Relaxed structures: R-3m BaGeF6(01-12) on Pna21 BeSiN2(010)

2 cells of BaGeF6(01-12) on 3 of BeSiN2(010), with [01-1-1] along [001]; the film is strained by +2.5% and −2.9% in the plane and +0.9% along its normal. The learned potential PET-MAD placed the film on the substrate, for up to three pairs of terminations. DFT then relaxed up to 6 Å on each side of the interface, with the rest of the substrate held and the rest of the film rigid, and the same atoms of each slab alone.

The interface (12 Ba, 36 Be, 72 F, 12 Ge, 72 N and 36 Si atoms), relaxed in r2SCAN+rVV10:
240
Lattice="4.6722 0 0 0 14.9084 0 0 0 50.4" pbc="T T F"
N 0.619 0.455 7.345
N 2.988 2.101 7.281
N 0.619 5.425 7.345
N 2.988 7.07 7.281
N 0.619 10.394 7.345
N 2.988 12.04 7.281
Si 2.255 0.672 7.534
Be 4.55 1.942 7.49
Si 2.255 5.641 7.534
Be 4.55 6.911 7.49
Si 2.255 10.611 7.534
Be 4.55 11.881 7.49
Be 2.351 2.931 8.635
Be 2.351 7.9 8.635
Be 2.351 12.87 8.635
N 0.571 2.904 8.726
Si 0.01 4.538 8.688
N 2.936 4.565 8.677
N 0.571 7.874 8.726
Si 0.01 9.508 8.688
N 2.936 9.535 8.677
N 0.571 12.843 8.726
Si 0.01 14.477 8.688
N 2.936 14.504 8.677
N 0.56 0.411 10.136
N 0.56 5.381 10.136
N 0.56 10.35 10.136
Be 2.334 0.413 10.194
Si 0.004 2.058 10.16
N 2.931 2.089 10.173
Be 2.334 5.383 10.194
Si 0.004 7.027 10.16
N 2.931 7.059 10.173
Be 2.334 10.352 10.194
Si 0.004 11.996 10.16
N 2.931 12.028 10.173
N 0.593 2.878 11.567
Si 2.339 2.907 11.582
N 2.9 4.547 11.599
Be 0.002 4.559 11.583
N 0.593 7.847 11.567
Si 2.339 7.876 11.582
Be 0.002 9.529 11.583
N 2.9 9.517 11.599
N 0.593 12.816 11.567
Si 2.339 12.845 11.582
Be 0.002 14.498 11.583
N 2.9 14.486 11.599
N 0.59 0.394 13.033
Si 2.339 0.422 13.016
Be 0.002 2.075 13.015
N 2.9 2.062 12.998
N 0.59 5.363 13.033
Si 2.339 5.391 13.016
Be 0.002 7.044 13.015
N 2.9 7.032 12.998
N 0.59 10.333 13.033
Si 2.339 10.361 13.016
Be 0.002 12.014 13.015
N 2.9 12.001 12.998
N 2.926 4.576 14.434
N 2.926 9.545 14.434
N 2.926 14.515 14.434
N 0.564 2.907 14.469
Be 2.338 2.895 14.452
Si 0.003 4.548 14.451
N 0.564 7.876 14.469
Be 2.338 7.864 14.452
Si 0.003 9.517 14.451
N 0.564 12.846 14.469
Be 2.338 12.834 14.452
Si 0.003 14.486 14.451
N 0.564 0.422 15.867
Be 2.338 0.41 15.884
Si 0.003 2.063 15.885
N 2.926 2.091 15.902
N 0.564 5.392 15.867
Be 2.338 5.38 15.884
Si 0.003 7.032 15.885
N 2.926 7.06 15.902
Be 2.338 10.349 15.884
N 0.564 10.361 15.867
Si 0.003 12.002 15.885
N 2.926 12.03 15.902
N 0.59 2.878 17.303
Si 2.339 2.907 17.32
N 2.9 4.547 17.338
Be 0.002 4.559 17.322
N 0.59 7.848 17.303
Si 2.339 7.876 17.32
Be 0.002 9.529 17.322
N 2.9 9.517 17.338
N 0.59 12.818 17.303
Si 2.339 12.845 17.32
Be 0.002 14.498 17.322
N 2.9 14.486 17.338
N 2.899 2.061 18.742
N 2.902 7.029 18.734
N 2.9 12.003 18.737
N 0.594 0.393 18.765
Si 2.343 0.419 18.765
Be 0 2.068 18.751
N 0.591 5.369 18.762
Si 2.339 5.384 18.756
Be 0.002 7.041 18.75
N 0.592 10.331 18.776
Si 2.339 10.367 18.751
Be 4.671 12.014 18.752
Be 2.332 7.877 20.125
N 0.553 2.891 20.182
Be 2.329 2.889 20.193
Si 0 4.532 20.16
N 2.924 4.571 20.17
N 0.562 7.879 20.218
Si 0.001 9.525 20.196
N 2.926 9.543 20.16
N 0.556 12.834 20.189
Be 2.333 12.84 20.187
Si 0.005 14.483 20.172
N 2.929 14.52 20.188
N 0.564 0.431 21.608
Si 0.006 2.073 21.644
N 0.568 5.396 21.582
N 2.921 7.043 21.618
Si 4.665 7.014 21.631
N 0.576 10.354 21.632
Si 0.004 11.998 21.638
N 2.929 2.104 21.72
Be 2.345 5.402 21.69
Be 2.352 10.389 21.668
N 2.927 12.016 21.653
Be 2.344 0.431 21.763
Si 2.218 8.129 22.719
Be 4.532 4.431 22.785
Be 4.527 14.345 22.757
N 0.612 2.99 22.938
Si 2.286 3.139 22.963
N 2.979 9.516 23.038
Be 4.595 9.467 23.02
N 0.598 12.899 22.962
Si 2.28 12.941 22.969
N 2.969 4.663 23.098
N 0.599 7.83 23.051
N 2.965 14.46 23.152
F 2.677 11.955 24.367
F 2.602 2.439 24.549
F 0.535 10.126 24.574
F 0.742 4.35 25.373
F 0.385 1.703 25.603
Ba 3.711 6.423 25.647
Ge 1.635 10.863 25.762
F 0.641 12.316 25.762
F 2.684 9.437 25.869
Ba 3.696 14.3 25.911
Ge 1.557 2.922 26.063
F 2.884 4.077 26.512
F 2.844 11.736 26.77
F 2.573 1.671 26.859
F 1.52 6.76 27.259
F 0.809 10.31 27.268
F 1.574 14.22 27.396
F 0.817 3.207 27.669
F 4.322 5.532 28.366
F 4.327 8.023 28.362
F 4.41 0.578 28.451
F 4.409 12.933 28.471
Ge 0.786 6.774 28.963
Ba 3.227 10.469 29.01
Ge 0.852 14.207 29.04
Ba 3.214 3.022 29.097
F 1.915 8.04 29.542
F 1.926 5.522 29.55
F 1.987 0.554 29.663
F 1.993 12.955 29.652
F 0.933 3.046 30.472
F 0.933 10.501 30.472
F 0.093 6.758 30.675
F 0.093 14.212 30.675
F 3.712 1.796 31.517
F 3.705 4.278 31.524
F 3.712 9.25 31.517
F 3.705 11.732 31.524
Ge 0.182 3.04 32.126
Ba 2.519 6.766 32.127
Ge 0.182 10.494 32.126
Ba 2.519 14.221 32.127
F 1.336 1.806 32.732
F 1.321 4.283 32.74
F 1.336 9.261 32.732
F 1.321 11.737 32.74
F 0.272 6.773 33.578
F 0.272 14.228 33.578
F 4.105 3.031 33.781
F 4.105 10.485 33.781
F 3.044 0.551 34.63
F 3.051 5.523 34.623
F 3.044 8.005 34.63
F 3.051 12.977 34.623
Ba 1.858 3.039 35.233
Ge 4.194 6.767 35.232
Ba 1.858 10.493 35.233
Ge 4.194 14.221 35.232
F 0.66 0.556 35.846
F 0.675 5.533 35.837
F 0.66 8.01 35.846
F 0.675 12.988 35.837
F 4.284 3.046 36.683
F 4.284 10.501 36.683
F 3.444 6.758 36.887
F 3.444 14.212 36.887
F 2.393 1.78 37.733
F 2.379 4.286 37.739
F 2.393 9.234 37.733
F 2.379 11.74 37.739
Ge 3.518 3.037 38.315
Ge 3.518 10.491 38.315
Ba 1.193 6.766 38.425
Ba 1.193 14.22 38.425
F 4.66 1.798 38.938
F 4.641 4.288 38.947
F 4.66 9.252 38.938
F 4.641 11.742 38.947
F 3.614 6.774 39.916
F 3.614 14.229 39.916
F 2.782 3.026 39.996
F 2.782 10.48 39.996
F 1.706 5.494 40.841
F 1.706 12.948 40.841
F 1.695 0.574 40.855
F 1.695 8.028 40.855
Ba 0.527 3.033 41.341
Ba 0.527 10.487 41.341
Ge 2.837 6.762 41.584
Ge 2.837 14.216 41.584
F 3.892 0.691 42.079
F 3.898 5.38 42.069
F 3.892 8.145 42.079
F 3.898 12.834 42.069
F 1.983 6.755 43.096
F 1.983 14.209 43.096

The strained slab of R-3m BaGeF6(01-12) alone (12 Ba, 72 F and 12 Ge atoms), relaxed in r2SCAN+rVV10:
96
Lattice="4.6722 0 0 0 14.9084 0 0 0 32" pbc="T T F"
F 2.38 3.077 6.612
F 2.379 10.528 6.609
F 0.489 1.661 7.643
F 0.489 9.116 7.64
F 0.46 4.425 7.658
F 0.456 11.877 7.659
Ge 1.536 3.052 8.127
Ge 1.536 10.507 8.125
Ba 3.844 6.778 8.358
Ba 3.845 14.231 8.358
F 2.692 1.795 8.846
F 2.692 9.249 8.847
F 2.664 4.327 8.863
F 2.664 11.781 8.865
F 1.583 6.796 9.683
F 1.584 14.248 9.684
F 0.767 3.034 9.796
F 0.768 10.489 9.796
F 4.373 0.56 10.742
F 4.403 5.525 10.732
F 4.375 8.015 10.741
F 4.402 12.979 10.733
Ba 3.179 3.052 11.264
Ba 3.179 10.506 11.264
Ge 0.85 6.78 11.364
Ge 0.85 14.235 11.364
F 1.97 0.589 11.943
F 1.992 5.534 11.937
F 1.967 8.045 11.944
F 1.996 12.991 11.934
F 0.925 3.059 12.791
F 0.925 10.513 12.791
F 0.085 6.77 12.995
F 0.085 14.225 12.995
F 3.704 1.808 13.836
F 3.697 4.29 13.844
F 3.704 9.263 13.836
F 3.697 11.745 13.844
Ge 0.174 3.052 14.446
Ba 2.511 6.779 14.447
Ge 0.174 10.506 14.446
Ba 2.511 14.233 14.447
F 1.328 1.819 15.051
F 1.313 4.295 15.059
F 1.328 9.273 15.051
F 1.313 11.75 15.059
F 0.264 6.786 15.897
F 0.264 14.24 15.897
F 4.096 3.043 16.1
F 4.096 10.498 16.1
F 3.036 0.563 16.949
F 3.043 5.535 16.942
F 3.036 8.018 16.949
F 3.043 12.99 16.942
Ba 1.85 3.052 17.553
Ge 4.185 6.779 17.552
Ba 1.85 10.506 17.553
Ge 4.185 14.233 17.552
F 0.652 0.568 18.165
F 0.667 5.546 18.157
F 0.652 8.023 18.165
F 0.667 13 18.157
F 4.275 3.059 19.003
F 4.275 10.513 19.003
F 3.436 6.77 19.206
F 3.436 14.225 19.206
F 2.385 1.792 20.052
F 2.371 4.298 20.059
F 2.385 9.246 20.052
F 2.371 11.752 20.059
Ge 3.51 3.049 20.634
Ge 3.51 10.504 20.634
Ba 1.185 6.779 20.744
Ba 1.185 14.233 20.744
F 4.651 1.81 21.257
F 4.633 4.3 21.266
F 4.651 9.264 21.257
F 4.633 11.754 21.266
F 3.605 6.787 22.235
F 3.605 14.241 22.235
F 2.774 3.038 22.315
F 2.774 10.492 22.315
F 1.686 0.586 23.174
F 1.698 5.506 23.16
F 1.686 8.04 23.174
F 1.698 12.96 23.16
Ba 0.518 3.045 23.661
Ba 0.518 10.499 23.661
Ge 2.829 6.774 23.904
Ge 2.829 14.229 23.904
F 3.884 0.704 24.398
F 3.89 5.392 24.388
F 3.884 8.158 24.398
F 3.89 12.847 24.388
F 1.975 6.767 25.416
F 1.975 14.221 25.416

The interface (12 Ba, 36 Be, 72 F, 12 Ge, 72 N and 36 Si atoms), relaxed in r2SCAN+rVV10:
240
Lattice="4.6722 0 0 0 14.9084 0 0 0 50.4" pbc="T T F"
N 0.585 2.895 7.283
N 2.971 4.52 7.349
N 0.585 7.865 7.283
N 2.971 9.489 7.349
N 0.585 12.834 7.283
N 2.971 14.459 7.349
Si 2.186 3.055 7.511
Be 4.576 4.339 7.504
Si 2.186 8.024 7.511
Be 4.576 9.309 7.504
Si 2.186 12.994 7.511
Be 4.576 14.278 7.504
Be 0.004 2.042 8.622
Be 0.004 7.011 8.622
Be 0.004 11.981 8.622
N 0.595 0.374 8.723
Si 2.341 0.423 8.694
N 2.92 2.042 8.671
N 0.595 5.344 8.723
Si 2.341 5.393 8.694
N 2.92 7.012 8.671
N 0.595 10.313 8.723
Si 2.341 10.362 8.694
N 2.92 11.981 8.671
N 2.925 4.585 10.14
N 2.925 9.555 10.14
N 2.925 14.524 10.14
N 0.569 2.905 10.175
Be 2.33 2.905 10.196
Si 0.003 4.543 10.165
N 0.569 7.874 10.175
Be 2.33 7.875 10.196
Si 0.003 9.512 10.165
N 0.569 12.844 10.175
Be 2.33 12.844 10.196
Si 0.003 14.482 10.165
N 0.564 0.425 11.568
Be 2.338 0.41 11.58
Si 0.003 2.063 11.581
N 2.926 2.091 11.599
N 0.564 5.394 11.568
Be 2.338 5.38 11.58
Si 0.003 7.032 11.581
N 2.926 7.06 11.599
Be 2.338 10.349 11.58
N 0.564 10.364 11.568
Si 0.003 12.002 11.581
N 2.926 12.03 11.599
N 0.59 2.878 13
Si 2.339 2.907 13.017
N 2.9 4.547 13.035
Be 0.002 4.559 13.018
N 0.59 7.848 13
Si 2.339 7.876 13.017
Be 0.002 9.529 13.018
N 2.9 9.517 13.035
N 0.59 12.818 13
Si 2.339 12.845 13.017
Be 0.002 14.498 13.018
N 2.9 14.486 13.035
Be 0.002 2.075 14.45
N 2.9 2.062 14.433
Be 0.002 7.044 14.45
N 2.9 7.032 14.433
Be 0.002 12.014 14.45
N 2.9 12.001 14.433
N 0.59 0.394 14.468
Si 2.339 0.422 14.451
N 0.59 5.363 14.468
Si 2.339 5.391 14.451
N 0.59 10.333 14.468
Si 2.339 10.361 14.451
N 0.564 2.907 15.904
Be 2.338 2.895 15.887
Si 0.003 4.548 15.886
N 2.926 4.576 15.869
N 0.564 7.876 15.904
Be 2.338 7.864 15.887
Si 0.003 9.517 15.886
N 2.926 9.545 15.869
N 0.564 12.846 15.904
Be 2.338 12.834 15.887
Si 0.003 14.486 15.886
N 2.926 14.515 15.869
N 0.564 0.422 17.302
Be 2.338 0.41 17.319
Si 0.003 2.063 17.32
N 2.926 2.091 17.337
N 0.564 5.392 17.302
Be 2.338 5.38 17.319
Si 0.003 7.032 17.32
N 2.926 7.06 17.337
Be 2.338 10.349 17.319
N 0.564 10.361 17.302
Si 0.003 12.002 17.32
N 2.926 12.03 17.337
N 0.587 2.883 18.743
N 0.594 7.845 18.739
Be 0.003 9.518 18.745
N 0.593 12.822 18.735
Si 2.337 2.909 18.756
N 2.901 4.549 18.77
Be 0.001 4.556 18.769
Si 2.342 7.873 18.759
N 2.905 9.515 18.779
Si 2.344 12.846 18.759
N 2.9 14.483 18.765
Be 4.669 14.508 18.752
Be 0.002 11.994 20.118
N 0.58 0.402 20.192
Si 2.331 0.436 20.162
N 2.897 2.067 20.158
Be 4.661 2.09 20.196
N 0.589 5.352 20.234
Si 2.343 5.391 20.18
Be 0.002 7.03 20.176
N 2.908 7.034 20.166
N 0.591 10.326 20.177
Si 2.343 10.359 20.192
N 2.908 12.003 20.183
N 2.924 4.581 21.618
N 0.597 7.896 21.639
Si 0.018 9.505 21.61
N 2.942 9.579 21.643
N 0.579 12.877 21.621
N 2.912 14.512 21.591
Si 4.66 14.508 21.626
N 0.57 2.921 21.714
Be 2.334 2.91 21.723
Si 0.004 4.552 21.693
Be 2.36 7.877 21.712
Be 2.329 12.885 21.708
Si 4.501 11.845 22.719
Be 2.222 0.627 22.796
Be 2.232 5.612 22.769
Si 4.596 7.009 22.945
N 0.621 10.416 22.944
N 0.598 0.392 23.012
Si 4.558 1.944 22.98
N 2.921 2.04 23.016
N 2.953 7.002 23.038
Be 2.274 10.492 23.035
N 0.617 5.446 23.076
N 2.939 12.089 23.176
F 0.455 7.908 24.37
F 0.531 2.558 24.508
F 2.535 9.706 24.608
F 2.341 0.509 25.35
F 2.68 3.171 25.677
F 2.431 7.471 25.812
Ge 1.435 8.915 25.771
F 0.366 10.335 25.833
Ba 3.836 13.238 25.802
Ba 4.018 5.451 25.87
Ge 1.496 1.925 26.018
F 0.154 0.768 26.406
F 0.478 3.168 26.848
F 0.234 8.025 26.777
F 2.216 9.51 27.292
F 1.471 13.002 27.297
F 1.448 5.553 27.393
F 2.188 1.593 27.652
F 3.358 11.753 28.348
F 3.287 4.264 28.439
F 3.355 14.234 28.402
F 3.313 6.804 28.472
Ge 2.181 5.543 29.035
Ba 4.474 9.267 29.009
Ge 2.22 12.982 28.992
Ba 4.483 1.836 29.066
F 1.101 11.706 29.556
F 1.078 14.224 29.588
F 1.034 4.299 29.654
F 1.058 6.809 29.652
F 2.097 1.811 30.473
F 2.097 9.265 30.473
F 2.937 5.523 30.676
F 2.937 12.977 30.676
F 3.99 0.561 31.518
F 3.997 3.043 31.525
F 3.99 8.015 31.518
F 3.997 10.497 31.525
Ge 2.848 1.804 32.128
Ba 0.511 5.531 32.129
Ge 2.848 9.259 32.128
Ba 0.511 12.985 32.129
F 1.694 0.571 32.733
F 1.709 3.048 32.741
F 1.694 8.025 32.733
F 1.709 10.502 32.741
F 2.758 5.538 33.579
F 2.758 12.992 33.579
F 3.598 1.796 33.782
F 3.598 9.25 33.782
F 4.651 4.288 34.624
F 4.658 6.77 34.631
F 4.651 11.742 34.624
F 4.658 14.224 34.631
Ba 1.172 1.804 35.234
Ge 3.509 5.532 35.233
Ba 1.172 9.258 35.234
Ge 3.509 12.986 35.233
F 2.355 4.298 35.838
F 2.37 6.775 35.847
F 2.355 11.752 35.838
F 2.37 14.229 35.847
F 3.419 1.811 36.684
F 3.419 9.265 36.684
F 4.259 5.523 36.888
F 4.259 12.977 36.888
F 0.637 0.544 37.734
F 0.651 3.05 37.74
F 0.637 7.999 37.734
F 0.651 10.505 37.74
Ge 4.184 1.802 38.316
Ge 4.184 9.256 38.316
Ba 1.837 5.531 38.426
Ba 1.837 12.985 38.426
F 3.043 0.563 38.939
F 3.061 3.052 38.948
F 3.043 8.017 38.939
F 3.061 10.507 38.948
F 4.089 5.539 39.917
F 4.089 12.993 39.917
F 0.248 1.79 39.997
F 0.248 9.244 39.997
F 1.324 4.259 40.842
F 1.324 11.713 40.842
F 1.336 6.793 40.856
F 1.336 14.247 40.856
Ba 2.504 1.797 41.342
Ba 2.504 9.252 41.342
Ge 0.193 5.527 41.585
Ge 0.193 12.981 41.585
F 3.804 4.145 42.07
F 3.81 6.91 42.08
F 3.804 11.599 42.07
F 3.81 14.364 42.08
F 1.047 5.519 43.097
F 1.047 12.974 43.097
